Relaxed structures from a DFT study of these cases:
- a C dangling bond (backed by three C, a C on a Si site of the top layer) with P in place of the C near the interface of SiO2 on the polar faces of 4H-SiC (model 4)
- a C dangling bond (backed by three C, a C on a Si site of the top layer) near the interface of SiO2 on the polar faces of 4H-SiC (model 4)

They can include metastable forms and reference structures, such as a clean host or a free molecule. Learned potentials proposed many of the starting structures, and made any amorphous part.

A periodic cell (C91H7O62PSi118), relaxed in HSE06:
279
Lattice="11.0972 0 0 -0.4268 11.089 0 -0.2095 -0.4619 25.8273" pbc="T T T"
C 10.214 9.21 0.566
C 1.644 0.391 0.731
C 9.736 1.122 0.733
C 6.708 1.916 0.701
C 0.76 3.328 0.727
C 8.883 4.121 0.66
C 7.174 9.959 0.681
C 3.768 2.572 0.848
C 5.921 4.712 0.82
C 2.944 5.532 0.796
C -0.042 6.279 0.778
C 8.046 7.028 0.807
C 5.069 7.734 0.844
C 2.184 8.561 0.776
C 4.179 10.663 0.762
Si 6.316 0.148 1.268
Si 8.448 2.372 1.31
Si 1.681 6.789 1.323
Si 9.77 7.519 1.324
Si 0.804 9.743 1.325
Si 8.918 10.455 1.265
Si 3.348 0.839 1.394
Si 0.349 1.606 1.36
Si 2.478 3.815 1.372
Si 10.593 4.569 1.355
Si 7.625 5.302 1.391
Si 4.645 6.002 1.378
Si 6.77 8.237 1.396
Si 5.444 3.055 1.533
Si 3.841 8.969 1.534
C 6.351 0.127 3.204
C 0.364 1.597 3.247
C 8.47 2.348 3.221
C 10.603 4.556 3.248
C 1.664 6.79 3.234
C 9.766 7.523 3.229
C 0.796 9.724 3.227
C 8.912 10.459 3.189
C 3.355 0.844 3.28
C 2.49 3.811 3.269
C 7.625 5.292 3.277
C 4.657 6.015 3.277
C 6.777 8.255 3.277
C 5.478 3.058 3.365
C 3.811 8.985 3.365
Si 9.749 1.102 3.846
Si 1.642 0.361 3.876
Si 6.781 1.831 3.894
Si 3.759 2.572 3.921
Si 0.783 3.323 3.879
Si 8.904 4.06 3.882
Si 5.926 4.796 3.922
Si 2.933 5.54 3.875
Si -0.052 6.29 3.856
Si 8.063 7.023 3.881
Si 5.087 7.74 3.923
Si 2.076 8.498 3.894
Si 10.184 9.238 3.857
Si 7.204 9.985 3.854
Si 4.231 10.726 3.904
C 9.752 1.102 5.745
C -0.057 6.282 5.747
C 10.183 9.242 5.747
C 1.646 0.365 5.763
C 6.78 1.835 5.782
C 3.776 2.576 5.793
C 0.787 3.319 5.762
C 8.906 4.054 5.768
C 5.926 4.797 5.794
C 2.931 5.54 5.76
C 8.056 7.018 5.767
C 5.076 7.752 5.793
C 2.072 8.501 5.772
C 7.201 9.984 5.751
C 4.225 10.724 5.784
Si 8.056 0.608 6.407
Si 5.071 1.351 6.422
Si 2.067 2.094 6.402
Si 10.182 2.821 6.399
Si 7.206 3.561 6.414
Si 4.211 4.305 6.399
Si 1.22 5.046 6.379
Si 9.335 5.781 6.387
Si 6.349 6.522 6.412
Si 3.359 7.264 6.396
Si 0.363 8.008 6.388
Si 8.477 8.749 6.385
Si 5.502 9.486 6.409
Si 2.509 10.228 6.396
Si 10.607 10.966 6.384
C -0.06 -0.116 8.275
C 8.054 0.609 8.303
C 5.072 1.347 8.316
C 2.074 2.103 8.288
C 10.183 2.82 8.301
C 7.207 3.561 8.309
C 4.215 4.299 8.279
C 1.221 5.044 8.262
C 9.328 5.779 8.277
C 6.336 6.521 8.293
C 3.358 7.263 8.28
C 0.363 8.009 8.279
C 8.473 8.748 8.276
C 5.5 9.486 8.306
C 2.511 10.23 8.284
Si 1.654 0.38 8.891
Si 9.754 1.095 8.938
Si 6.78 1.839 8.944
Si 3.786 2.581 8.915
Si 0.79 3.333 8.916
Si 8.916 4.059 8.932
Si 5.917 4.791 8.911
Si 2.933 5.527 8.881
Si -0.058 6.27 8.882
Si 8.042 7.016 8.887
Si 5.061 7.761 8.918
Si 2.081 8.5 8.889
Si 10.178 9.252 8.889
Si 7.208 9.978 8.936
Si 4.216 10.708 8.94
C 2.936 5.515 10.745
C 1.659 0.392 10.758
C 9.748 1.09 10.843
C 6.784 1.84 10.839
C 3.791 2.575 10.799
C 0.786 3.341 10.811
C 8.92 4.065 10.835
C 5.911 4.787 10.791
C -0.054 6.27 10.752
C 8.035 7.016 10.752
C 5.056 7.761 10.809
C 2.08 8.497 10.763
C 10.181 9.258 10.763
C 7.208 9.98 10.838
C 4.216 10.699 10.844
Si 1.662 6.754 11.343
Si 9.759 7.515 11.315
Si 0.804 9.754 11.348
Si 3.364 0.862 11.436
Si 0.367 1.606 11.407
Si 5.486 3.062 11.448
Si 2.511 3.797 11.419
Si 7.614 5.293 11.407
Si 4.624 6.024 11.391
Si 6.774 8.252 11.425
Si 6.353 0.118 11.482
Si 8.49 2.345 11.487
Si 10.621 4.586 11.49
Si 3.759 8.968 11.476
Si 8.913 10.445 11.514
C 9.749 7.516 13.128
C 1.687 6.72 13.18
C 0.824 9.789 13.186
C 3.375 0.891 13.345
C 0.361 1.613 13.264
C 2.536 3.757 13.316
C 7.588 5.298 13.286
C 4.603 6.017 13.26
C 6.779 8.245 13.315
C 6.348 0.122 13.385
C 8.498 2.359 13.407
C 5.454 3.048 13.358
C 3.734 8.941 13.442
C 10.63 4.626 13.49
C 8.92 10.411 13.536
Si 8.11 7.026 13.81
Si 1.641 0.382 13.867
Si 5.862 4.806 13.889
Si 2.913 5.509 13.873
Si -0.004 6.49 13.919
Si 5.09 7.695 13.919
Si 1.889 8.431 13.915
Si 10.341 9.099 13.926
Si 9.793 1.103 13.992
Si 6.79 1.856 14.014
Si 0.811 3.306 13.963
Si 8.866 4.128 14.013
Si 4.193 10.692 13.971
P 3.783 2.571 14.107
Si 7.137 9.937 14.062
C 0.374 8.016 15.137
O 8.447 6.99 15.419
O 1.475 0.437 15.51
O 5.687 4.922 15.512
O 2.814 5.484 15.502
O 5.366 7.509 15.536
O 10.048 1.195 15.624
O 6.965 1.912 15.64
O 0.838 3.025 15.599
O 8.611 4.367 15.636
O 4.238 10.603 15.608
O 6.765 9.859 15.69
Si 0.456 1.536 16.166
H 0.374 8.07 16.218
Si 8.464 5.762 16.48
Si 5.619 6.219 16.499
Si 5.443 10.191 16.614
Si 2.906 5.504 17.111
Si 6.726 1.837 17.233
O 7.055 6.047 17.285
O 9.792 5.756 17.389
O 1.452 6.102 17.537
O 4.316 6.269 17.463
O 6.213 0.356 17.556
O 5.556 2.882 17.578
O 0.555 1.459 17.752
O 4.877 9.183 17.773
O 3.208 4.117 17.886
O 8.014 1.983 18.219
Si -0.017 6.218 18.229
Si 4.48 3.436 18.636
O -0.344 7.773 18.564
O 10.506 10.388 19.137
Si 0.241 0.88 19.221
Si 4.577 9.616 19.32
O 3.931 -0.272 19.47
O 3.768 2.279 19.46
O 0.045 5.255 19.548
Si -0.019 8.957 19.615
O 5.39 4.318 19.672
O 10.115 1.771 19.813
Si 8.495 1.956 19.78
O 1.58 9.005 19.763
O 5.951 9.999 20.021
O 1.594 0.954 20.107
Si 3.212 0.979 20.184
O 2.249 6.468 20.242
O 4.023 8.363 20.193
O 7.914 3.369 20.369
Si 2.525 8.021 20.627
O 7.954 0.757 20.743
Si 6.441 3.894 20.842
Si 1.075 5.463 20.759
O 8.244 9.276 20.953
O 10.566 8.496 21.08
Si 7.058 10.344 21.101
O 1.786 4.16 21.41
O 5.808 2.612 21.589
O 8.579 6.756 21.742
O 3.649 1.106 21.751
Si 9.154 8.266 21.806
O 6.558 5.145 21.857
O 0.382 6.188 22.028
O 2.141 8.209 22.205
Si 4.575 2.184 22.513
O 6.541 10.067 22.617
Si 7.487 6.107 22.751
O 3.788 3.534 22.931
Si 2.433 4.371 22.899
Si 1.378 7.025 23.024
O 2.59 5.949 23.304
O 6.631 7.376 23.378
O 9.198 8.571 23.41
Si 6.24 8.94 23.746
O 5.2 1.574 23.887
O 8.223 5.174 23.898
O 4.636 9.03 23.975
O 0.973 1.423 24.134
O 7.655 2.552 24.073
O 10.121 3.27 24.113
O 1.485 3.904 24.093
O -0.012 10.056 24.095
O 2.969 -0.344 24.169
O 0.333 7.468 24.178
Si 10.379 8.679 24.524
Si 8.649 3.738 24.594
Si 1.471 0.004 24.703
Si 0.469 2.845 24.708
Si 6.268 2.285 24.876
Si 3.462 9.624 24.901
O 7.031 9.446 25.069
O 5.745 3.84 25.248
O 2.449 8.334 25.234
H 9.537 0.673 25.462
H 2.767 5.078 25.533
H -0.252 5.805 25.512
H 7.798 6.559 25.544
H 3.628 2.12 25.583
H 4.798 7.282 25.58
